Relaxed structures from a DFT study of W(CH3)Cl5 adsorbed on W(110)

They can include metastable forms and reference structures, such as a clean host or a free molecule. Learned potentials proposed many of the starting structures, and made any amorphous part.

A slab (CCl5H3W65), relaxed in rev-vdW-DF2 with the first 32 atoms held:
74
Lattice="10.9878 0 0 -3.6626 10.3594 0 0 0 25" pbc="T T F"
W 0 0 6
W 2.747 0 6
W 5.494 0 6
W 8.241 0 6
W -0.916 2.59 6
W 1.831 2.59 6
W 4.578 2.59 6
W 7.325 2.59 6
W -1.831 5.18 6
W 0.916 5.18 6
W 3.663 5.18 6
W 6.41 5.18 6
W -2.747 7.769 6
W 0 7.769 6
W 2.747 7.769 6
W 5.494 7.769 6
W 0.916 1.295 8.243
W 3.663 1.295 8.243
W 6.41 1.295 8.243
W 9.156 1.295 8.243
W 0 3.885 8.243
W 2.747 3.885 8.243
W 5.494 3.885 8.243
W 8.241 3.885 8.243
W -0.916 6.475 8.243
W 1.831 6.475 8.243
W 4.578 6.475 8.243
W 7.325 6.475 8.243
W -1.831 9.064 8.243
W 0.916 9.064 8.243
W 3.663 9.064 8.243
W 6.41 9.064 8.243
W 5.497 0.003 10.494
W 8.257 0.022 10.461
W -0.902 2.578 10.505
W 1.843 2.579 10.495
W 4.576 2.595 10.5
W 7.319 2.603 10.5
W 0.904 5.15 10.455
W 3.672 5.184 10.492
W 6.394 5.194 10.509
W 9.153 5.18 10.492
W 0.001 7.76 10.482
W 2.75 7.768 10.483
W 5.494 7.767 10.495
W 8.232 7.778 10.476
W -3.66 10.355 10.499
W -0.92 10.354 10.484
W -0.917 6.479 12.63
W -1.784 9.037 12.626
W 3.677 1.265 12.661
W 6.471 1.268 12.663
W 9.091 1.329 12.661
W 8.324 3.841 12.668
W -0.053 3.94 12.661
W 2.741 3.893 12.651
W 5.425 3.925 12.734
W 1.813 6.463 12.67
W 7.295 6.513 12.677
W 0.895 9.046 12.739
W 6.456 9.032 12.67
W 3.662 9.083 12.672
W 0.987 1.271 12.754
W 4.506 6.509 12.792
Cl 10.32 0.357 14.594
Cl 5.139 2.081 14.603
Cl 1.277 3.123 14.616
Cl 7.18 4.794 14.608
W 2.682 7.825 14.623
H 5.11 6.01 14.745
C 4.321 6.633 15.267
Cl 0.814 9.086 15.386
H 3.81 5.884 15.906
H 4.91 7.335 15.89

A slab (CCl5H3W65, net moment 0.6 μB), relaxed in rev-vdW-DF2 with the first 32 atoms held:
74
Lattice="10.9878 0 0 -3.6626 10.3594 0 0 0 25" pbc="T T F"
W 0 0 6
W 2.747 0 6
W 5.494 0 6
W 8.241 0 6
W -0.916 2.59 6
W 1.831 2.59 6
W 4.578 2.59 6
W 7.325 2.59 6
W -1.831 5.18 6
W 0.916 5.18 6
W 3.663 5.18 6
W 6.41 5.18 6
W -2.747 7.769 6
W 0 7.769 6
W 2.747 7.769 6
W 5.494 7.769 6
W 0.916 1.295 8.243
W 3.663 1.295 8.243
W 6.41 1.295 8.243
W 9.156 1.295 8.243
W 0 3.885 8.243
W 2.747 3.885 8.243
W 5.494 3.885 8.243
W 8.241 3.885 8.243
W -0.916 6.475 8.243
W 1.831 6.475 8.243
W 4.578 6.475 8.243
W 7.325 6.475 8.243
W -1.831 9.064 8.243
W 0.916 9.064 8.243
W 3.663 9.064 8.243
W 6.41 9.064 8.243
W 0.004 0.007 10.486
W 2.736 0.009 10.495
W 8.224 -0.001 10.502
W -0.904 2.593 10.499
W 1.827 2.596 10.503
W 4.593 2.578 10.497
W 7.321 2.583 10.485
W -1.824 5.176 10.485
W 0.927 5.186 10.483
W 3.666 5.173 10.486
W 6.414 5.174 10.475
W -0.003 7.774 10.486
W 2.737 7.764 10.483
W 5.486 7.775 10.486
W 8.236 7.774 10.473
W 1.833 10.35 10.496
W 3.669 1.293 12.646
W 9.164 1.298 12.648
W 8.213 3.94 12.649
W 4.573 6.438 12.628
W -0.91 6.514 12.629
W 1.832 6.474 12.647
W 7.327 6.476 12.636
W 0.039 3.895 12.677
W 2.746 3.885 12.661
W 5.509 3.891 12.654
W 6.441 9.01 12.651
W -1.845 9.063 12.652
W 0.92 9.062 12.656
W 3.623 9.062 12.679
W 0.92 1.268 12.757
W 6.412 1.328 12.777
H 0.646 2.043 14.713
Cl 9.493 3.636 14.74
Cl 5.154 9.323 14.736
H 0.568 0.183 14.908
Cl 6.81 1.438 15.24
C 0.256 1.169 15.337
W 9.186 1.296 15.847
H 0.841 1.286 16.272
Cl 9.044 2.845 17.55
Cl 5.708 10.096 17.535

A slab (CCl5H3W65, net moment 1.5 μB), relaxed in rev-vdW-DF2 with the first 32 atoms held:
74
Lattice="10.9878 0 0 -3.6626 10.3594 0 0 0 25" pbc="T T F"
W 0 0 6
W 2.747 0 6
W 5.494 0 6
W 8.241 0 6
W -0.916 2.59 6
W 1.831 2.59 6
W 4.578 2.59 6
W 7.325 2.59 6
W -1.831 5.18 6
W 0.916 5.18 6
W 3.663 5.18 6
W 6.41 5.18 6
W -2.747 7.769 6
W 0 7.769 6
W 2.747 7.769 6
W 5.494 7.769 6
W 0.916 1.295 8.243
W 3.663 1.295 8.243
W 6.41 1.295 8.243
W 9.156 1.295 8.243
W 0 3.885 8.243
W 2.747 3.885 8.243
W 5.494 3.885 8.243
W 8.241 3.885 8.243
W -0.916 6.475 8.243
W 1.831 6.475 8.243
W 4.578 6.475 8.243
W 7.325 6.475 8.243
W -1.831 9.064 8.243
W 0.916 9.064 8.243
W 3.663 9.064 8.243
W 6.41 9.064 8.243
W 5.499 0.007 10.48
W 8.246 0.002 10.488
W -0.915 2.588 10.49
W 1.832 2.587 10.479
W 4.578 2.595 10.488
W 7.324 2.589 10.494
W -1.831 5.18 10.496
W 0.904 5.187 10.497
W 3.656 5.186 10.485
W 6.408 5.18 10.49
W -2.737 7.761 10.495
W -0.003 7.764 10.514
W 2.741 7.781 10.48
W 5.491 7.769 10.478
W -3.655 10.356 10.485
W -0.903 10.357 10.482
W 3.666 1.31 12.644
W 6.422 1.313 12.644
W -0.015 3.846 12.635
W 2.756 3.852 12.644
W 7.296 6.447 12.633
W 3.678 9.073 12.641
W 6.379 9.062 12.642
W 0.922 1.279 12.651
W 9.16 1.29 12.662
W 5.487 3.886 12.662
W 8.227 3.865 12.656
W 1.86 6.444 12.665
W -0.931 6.458 12.749
W 4.559 6.475 12.65
W -1.867 9.081 12.664
W 0.933 9.09 12.706
Cl 0.653 5.921 14.833
Cl -1.991 7.788 14.858
Cl 0.972 9.077 15.181
H 8.985 5.465 16.351
W -0.228 7.602 16.665
C -1.234 5.777 17.072
H -0.541 4.942 17.253
Cl -1.328 9.115 17.934
H -1.732 6.027 18.03
Cl 1.515 7.175 18.067

A slab (CCl5H3W65), relaxed in rev-vdW-DF2 with the first 32 atoms held:
74
Lattice="10.9878 0 0 -3.6626 10.3594 0 0 0 25" pbc="T T F"
W 0 0 6
W 2.747 0 6
W 5.494 0 6
W 8.241 0 6
W -0.916 2.59 6
W 1.831 2.59 6
W 4.578 2.59 6
W 7.325 2.59 6
W -1.831 5.18 6
W 0.916 5.18 6
W 3.663 5.18 6
W 6.41 5.18 6
W -2.747 7.769 6
W 0 7.769 6
W 2.747 7.769 6
W 5.494 7.769 6
W 0.916 1.295 8.243
W 3.663 1.295 8.243
W 6.41 1.295 8.243
W 9.156 1.295 8.243
W 0 3.885 8.243
W 2.747 3.885 8.243
W 5.494 3.885 8.243
W 8.241 3.885 8.243
W -0.916 6.475 8.243
W 1.831 6.475 8.243
W 4.578 6.475 8.243
W 7.325 6.475 8.243
W -1.831 9.064 8.243
W 0.916 9.064 8.243
W 3.663 9.064 8.243
W 6.41 9.064 8.243
W 8.254 0.009 10.476
W 1.845 2.581 10.495
W 4.578 2.613 10.474
W 7.319 2.605 10.469
W 10.075 2.573 10.494
W 0.89 5.149 10.456
W 3.655 5.186 10.491
W 6.387 5.206 10.509
W 9.145 5.175 10.469
W -0.014 7.762 10.487
W 2.76 7.77 10.494
W 5.487 7.782 10.529
W 8.238 7.758 10.495
W -3.647 10.347 10.469
W -0.912 10.354 10.49
W 1.838 10.357 10.5
W 9.153 1.288 12.62
W 6.411 1.362 12.623
W -0.08 3.882 12.625
W 8.224 3.88 12.637
W 1.788 6.418 12.597
W 0.896 1.298 12.669
W 3.708 1.282 12.678
W 2.792 3.82 12.668
W 5.461 3.9 12.653
W 7.414 6.418 12.675
W -0.945 6.492 12.7
W 1.005 9.035 12.716
W -1.79 9.112 12.663
W 6.431 9.106 12.663
W 3.659 9.157 12.789
W 4.474 6.55 12.868
Cl 1.2 3.003 14.592
Cl 6.267 7.336 14.609
Cl -0.347 9.978 14.625
H 4.052 10.265 14.62
W 2.7 7.556 14.682
Cl 0.41 6.344 14.895
C 3.723 9.368 15.227
H 4.587 9.103 15.856
H 2.905 9.767 15.86
Cl 3.082 6.685 16.812

A slab (CCl5H3W65), relaxed in rev-vdW-DF2 with the first 32 atoms held:
74
Lattice="10.9878 0 0 -3.6626 10.3594 0 0 0 25" pbc="T T F"
W 0 0 6
W 2.747 0 6
W 5.494 0 6
W 8.241 0 6
W -0.916 2.59 6
W 1.831 2.59 6
W 4.578 2.59 6
W 7.325 2.59 6
W -1.831 5.18 6
W 0.916 5.18 6
W 3.663 5.18 6
W 6.41 5.18 6
W -2.747 7.769 6
W 0 7.769 6
W 2.747 7.769 6
W 5.494 7.769 6
W 0.916 1.295 8.243
W 3.663 1.295 8.243
W 6.41 1.295 8.243
W 9.156 1.295 8.243
W 0 3.885 8.243
W 2.747 3.885 8.243
W 5.494 3.885 8.243
W 8.241 3.885 8.243
W -0.916 6.475 8.243
W 1.831 6.475 8.243
W 4.578 6.475 8.243
W 7.325 6.475 8.243
W -1.831 9.064 8.243
W 0.916 9.064 8.243
W 3.663 9.064 8.243
W 6.41 9.064 8.243
W 8.251 0.015 10.453
W -0.908 2.591 10.476
W 1.84 2.586 10.49
W 4.577 2.587 10.477
W 7.319 2.605 10.484
W 0.912 5.173 10.47
W 3.658 5.183 10.502
W 6.396 5.185 10.516
W 9.138 5.183 10.488
W -2.751 7.778 10.494
W 0.001 7.764 10.484
W 2.756 7.76 10.506
W 5.496 7.776 10.522
W -3.651 10.35 10.495
W -0.9 10.354 10.48
W 1.835 10.358 10.49
W 0.912 1.303 12.645
W 3.622 1.316 12.632
W 6.396 1.312 12.639
W 9.17 1.287 12.627
W 8.328 3.835 12.649
W -0.004 3.878 12.627
W 2.754 3.869 12.633
W -0.902 6.45 12.602
W 5.476 3.859 12.696
W 7.319 6.472 12.727
W -1.781 9.051 12.692
W 0.883 9.079 12.696
W 3.707 9.088 12.689
W 6.368 9.109 12.682
W 1.802 6.442 12.758
W 4.487 6.465 12.822
H 0.725 6.123 14.472
Cl 7.178 4.662 14.605
Cl 7.688 8.289 14.61
Cl 2.188 10.045 14.717
W 3.266 7.758 14.845
C 1.412 6.73 15.199
Cl 4.455 5.738 15.292
H 0.686 7.436 15.637
H 1.671 5.94 15.928
Cl 4.518 8.713 16.559
